Relaxed structures: Fm-3m ScSe(100) on Pmmn Cu3Sn(001)

6 cells of ScSe(100) on 4 of Cu3Sn(001), with [001] along [010]; the film is strained by +4.7% and +0.1% in the plane and −0.5% along its normal. The learned potential PET-MAD placed the film on the substrate, for up to three pairs of terminations. DFT then relaxed up to 6 Å on each side of the interface, with the rest of the substrate held and the rest of the film rigid, and the same atoms of each slab alone.

The interface (72 Cu, 30 Sc, 30 Se and 24 Sn atoms), relaxed in r2SCAN+rVV10:
156
Lattice="0 5.4595 0 -17.1278 0 0 0 0 40.32" pbc="T T F"
Sn -14.988 0.001 6.955
Sn -10.706 0.001 6.955
Sn -6.424 0.001 6.955
Sn -2.142 0.001 6.955
Cu -14.987 2.728 7.358
Cu -10.705 2.728 7.358
Cu -6.423 2.728 7.358
Cu -2.141 2.728 7.358
Cu -17.126 1.388 7.878
Cu -12.844 1.388 7.878
Cu -8.562 1.388 7.878
Cu -4.28 1.388 7.878
Cu -12.846 4.071 7.881
Cu -8.564 4.071 7.881
Cu -4.282 4.071 7.881
Cu 0 4.071 7.881
Cu -14.987 1.312 9.402
Cu -10.705 1.312 9.402
Cu -6.423 1.312 9.402
Cu -2.141 1.312 9.402
Cu -14.987 4.147 9.402
Cu -10.705 4.147 9.402
Cu -6.423 4.147 9.402
Cu -2.141 4.147 9.402
Cu -12.847 0.001 10.023
Cu -8.565 0.001 10.023
Cu -4.283 0.001 10.023
Cu -0.001 0.001 10.023
Sn -12.844 2.73 10.257
Sn -8.562 2.73 10.257
Sn -4.28 2.73 10.257
Sn 0.002 2.73 10.257
Sn -14.987 0 11.761
Sn -10.705 0 11.761
Sn -6.423 0 11.761
Sn -2.141 0 11.761
Cu -14.987 2.73 11.946
Cu -10.705 2.73 11.946
Cu -6.423 2.73 11.946
Cu -2.141 2.73 11.946
Cu -12.846 1.378 12.639
Cu -8.564 1.378 12.639
Cu -4.282 1.378 12.639
Cu 0 1.378 12.639
Cu -12.846 4.081 12.639
Cu -8.564 4.081 12.639
Cu -4.282 4.081 12.639
Cu 0 4.081 12.639
Cu -14.987 1.351 14.124
Cu -10.705 1.351 14.124
Cu -6.423 1.351 14.124
Cu -2.141 1.351 14.124
Cu -14.987 4.108 14.124
Cu -10.705 4.108 14.124
Cu -6.423 4.108 14.124
Cu -2.141 4.108 14.124
Cu -8.564 0.003 14.779
Cu -17.124 5.453 14.777
Cu -12.849 5.457 14.802
Cu -4.285 5.456 14.82
Sn -12.849 2.726 14.997
Sn -8.561 2.726 15.013
Sn -4.281 2.724 14.985
Sn -0.001 2.728 15.018
Sn -15 0.025 16.532
Sn -2.103 0.023 16.537
Sn -10.698 5.412 16.524
Sn -6.46 5.402 16.546
Cu -14.991 2.742 16.786
Cu -10.703 2.694 16.766
Cu -6.423 2.681 16.794
Cu -2.141 2.741 16.794
Cu -4.292 1.343 17.307
Cu -4.277 4.07 17.309
Cu -12.844 1.395 17.363
Cu -8.576 1.351 17.396
Cu 0 1.45 17.439
Cu -12.853 4.036 17.361
Cu -8.564 3.977 17.433
Cu -17.118 4.07 17.412
Cu -10.724 1.23 18.904
Cu -6.454 1.206 18.947
Cu -15.001 1.322 18.95
Cu -10.698 4.109 18.929
Cu -14.975 4.203 18.926
Cu -2.121 4.209 18.934
Cu -2.099 1.31 18.985
Cu -6.466 4.09 18.999
Cu -12.849 5.439 19.461
Cu -4.288 5.422 19.466
Cu -17.102 0.02 19.558
Sn -4.274 2.693 19.575
Cu -8.598 5.387 19.555
Sn -12.852 2.713 19.744
Sn -8.595 2.618 19.788
Sn -17.112 2.784 19.802
Sc -14.709 1.212 21.626
Sc -10.9 4.021 21.622
Sc -2.885 1.184 21.692
Sc -5.649 4.09 21.726
Se -11.205 1.236 22.541
Sc -8.445 1.378 22.481
Sc -0.099 3.866 22.543
Se -0.17 1.107 22.622
Se -5.662 1.304 22.583
Se -2.873 3.947 22.588
Se -14.48 3.976 22.565
Se -8.343 4.131 22.651
Se -14.265 1.216 25.191
Sc -11.31 1.234 25.182
Sc -5.702 1.245 25.244
Se -2.851 1.216 25.222
Sc -14.371 3.949 25.194
Sc -2.837 3.948 25.245
Se -11.418 3.969 25.188
Se -5.695 3.979 25.225
Sc 0.001 1.178 25.265
Se -8.52 1.281 25.253
Se -0.03 3.908 25.272
Sc -8.567 4.009 25.274
Se -17.12 1.232 27.967
Sc -14.265 1.232 27.967
Se -11.411 1.232 27.967
Sc -8.556 1.232 27.967
Se -5.701 1.232 27.967
Sc -2.847 1.232 27.967
Sc -17.12 3.962 27.967
Se -14.265 3.962 27.967
Sc -11.411 3.962 27.967
Se -8.556 3.962 27.967
Sc -5.701 3.962 27.967
Se -2.847 3.962 27.967
Se -14.265 1.226 30.602
Se -8.556 1.226 30.602
Se -2.847 1.226 30.602
Se -17.12 3.955 30.602
Se -11.411 3.955 30.602
Se -5.701 3.955 30.602
Sc -17.117 1.225 30.721
Sc -11.408 1.225 30.721
Sc -5.698 1.225 30.721
Sc -14.262 3.955 30.721
Sc -8.553 3.955 30.721
Sc -2.844 3.955 30.721
Sc -14.266 1.23 33.159
Sc -8.557 1.23 33.159
Sc -2.848 1.23 33.159
Sc -17.121 3.96 33.159
Sc -11.412 3.96 33.159
Sc -5.702 3.96 33.159
Se -17.12 1.228 33.488
Se -11.411 1.228 33.488
Se -5.701 1.228 33.488
Se -14.265 3.958 33.488
Se -8.556 3.958 33.488
Se -2.847 3.958 33.488

The strained slab of Fm-3m ScSe(100) alone (30 Sc and 30 Se atoms), relaxed in r2SCAN+rVV10:
60
Lattice="0 5.4595 0 -17.1278 0 0 0 0 25.6" pbc="T T F"
Se -17.114 1.181 7.176
Se -11.407 1.181 7.177
Se -5.696 1.181 7.178
Se -14.259 3.91 7.178
Se -8.549 3.91 7.176
Se -2.841 3.91 7.177
Sc -14.263 1.18 7.58
Sc -8.555 1.181 7.58
Sc -2.84 1.18 7.58
Sc -17.115 3.91 7.58
Sc -11.4 3.91 7.58
Sc -5.694 3.91 7.579
Sc -17.112 1.181 9.96
Sc -11.396 1.181 9.96
Sc -5.694 1.181 9.961
Sc -14.263 3.911 9.961
Sc -8.553 3.91 9.96
Sc -2.837 3.911 9.96
Se -14.255 1.181 10.158
Se -8.546 1.181 10.159
Se -2.839 1.181 10.159
Se -17.113 3.91 10.159
Se -11.407 3.911 10.159
Se -5.695 3.91 10.158
Se -17.111 1.185 12.808
Sc -14.257 1.185 12.808
Se -11.402 1.185 12.808
Sc -8.548 1.185 12.808
Se -5.693 1.185 12.808
Sc -2.838 1.185 12.808
Sc -17.111 3.915 12.808
Se -14.257 3.915 12.808
Sc -11.402 3.915 12.808
Se -8.548 3.915 12.808
Sc -5.693 3.915 12.808
Se -2.838 3.915 12.808
Se -14.257 1.178 15.444
Se -8.547 1.178 15.444
Se -2.838 1.178 15.444
Se -17.111 3.908 15.444
Se -11.402 3.908 15.444
Se -5.693 3.908 15.444
Sc -17.108 1.178 15.563
Sc -11.399 1.178 15.563
Sc -5.69 1.178 15.563
Sc -14.254 3.908 15.563
Sc -8.544 3.908 15.563
Sc -2.835 3.908 15.563
Sc -14.258 1.183 18
Sc -8.548 1.183 18
Sc -2.839 1.183 18
Sc -17.112 3.912 18
Sc -11.403 3.912 18
Sc -5.694 3.912 18
Se -17.111 1.181 18.329
Se -11.402 1.181 18.329
Se -5.693 1.181 18.329
Se -14.257 3.911 18.329
Se -8.547 3.911 18.329
Se -2.838 3.911 18.329
